Relaxed point defects in Y2Au3Cd3 (R3m)

Each is one defect in a periodic cell, named by the atoms that it adds and removes. Nearby atoms may have rearranged, and its site needn't be the most stable one. Unless it was free, the lattice is the bulk crystal's, which may come from another functional.

One Au vacancy (Au17Cd18Y12), relaxed in r2SCAN:
47
Lattice="-4.9312 8.541 0 7.3967 -1.4235 -8.0619 -12.3279 -4.2705 0" pbc="T T T"
Y -7.42 -1.437 -7.919
Y -9.893 2.842 -7.698
Au -4.881 -2.837 -7.365
Au -7.395 1.456 -7.375
Au -2.461 1.449 -7.297
Au 2.425 1.387 -7.294
Au -0.009 5.667 -7.254
Au 0.052 -2.824 -7.231
Cd -0.007 0.006 -6.156
Cd -7.306 4.321 -6.159
Cd -4.924 0.004 -6.133
Cd 4.854 0.021 -6.118
Cd 2.441 4.189 -6.12
Cd -2.464 4.268 -6.131
Au 2.42 -1.466 -5.188
Au -0.074 2.845 -5.163
Au -2.442 -1.394 -5.134
Au -4.871 2.851 -5.126
Au -7.404 -1.417 -4.934
Y -4.901 -2.94 -4.405
Y -7.463 1.505 -4.423
Y 2.405 1.388 -4.256
Y 0.061 5.738 -4.288
Y -2.458 1.403 -4.222
Y -4.927 5.709 -4.209
Au -5.046 -0.046 -3.135
Au -9.797 0.052 -3.144
Au -7.43 4.239 -3.121
Au -12.253 4.292 -3.134
Au -2.432 4.263 -2.923
Au -0.023 -0.011 -2.731
Cd 0.055 2.903 -2.265
Cd -2.407 7.12 -2.276
Cd -2.517 -1.434 -2.205
Cd -9.886 2.826 -2.232
Cd -4.896 2.859 -2.202
Cd -7.474 -1.476 -2.08
Cd -7.353 1.428 -1.319
Cd -9.868 5.684 -1.28
Cd -9.999 -2.911 -1.145
Cd -12.389 1.392 -1.144
Cd -2.348 1.439 -1.138
Cd -4.902 5.788 -1.128
Y -9.81 0.025 -0.051
Y -4.903 -0.008 -0.089
Y -7.403 4.262 -0.071
Y -12.319 4.295 -0.046

One Cd vacancy (Au18Cd17Y12), relaxed in r2SCAN:
47
Lattice="-4.9312 8.541 0 7.3967 -1.4235 -8.0619 -12.3279 -4.2705 0" pbc="T T T"
Y 7.117 -1.304 -7.975
Y -4.953 2.889 -7.978
Au -7.545 1.399 -7.496
Au 0.295 -2.691 -7.389
Au -4.831 -2.765 -7.303
Au -0.053 5.545 -7.257
Au 2.434 1.491 -7.193
Au -2.473 1.417 -7.13
Cd -4.98 0.011 -6.16
Cd -0.004 0.014 -6.129
Cd -2.467 4.241 -6.095
Cd -7.402 4.265 -6.146
Cd 2.454 4.295 -6.126
Cd -7.429 -4.265 -5.979
Au -0.011 2.822 -5.253
Au -2.509 -1.355 -5.185
Au 2.38 -1.436 -5.238
Au -7.451 -1.418 -5.148
Au -4.821 2.78 -5.056
Au -9.892 2.839 -4.999
Y -7.382 1.427 -4.408
Y -4.943 -2.818 -4.292
Y -4.993 5.688 -4.326
Y -0.04 5.664 -4.258
Y 2.426 1.424 -4.202
Y -2.381 1.396 -4.023
Au -4.939 0.028 -3.075
Au -9.854 0.062 -3.06
Au -7.43 4.225 -3.14
Au -12.261 4.243 -2.973
Au -2.509 4.259 -3.013
Au 0.04 -0.054 -2.862
Cd -2.386 7.085 -2.337
Cd -7.494 -1.495 -2.239
Cd -2.471 -1.464 -2.222
Cd -4.924 2.9 -2.153
Cd -0.004 2.864 -2.244
Cd -9.847 2.848 -2.068
Cd -7.274 1.303 -1.303
Cd -9.931 5.807 -1.162
Cd -4.853 5.795 -1.174
Cd -10.004 -2.962 -1.106
Cd -12.34 1.417 -1.137
Y -4.612 0.2 -0.126
Y -7.426 4.196 -0.146
Y -9.746 -0.003 -0.044
Y -2.462 4.062 -0.047
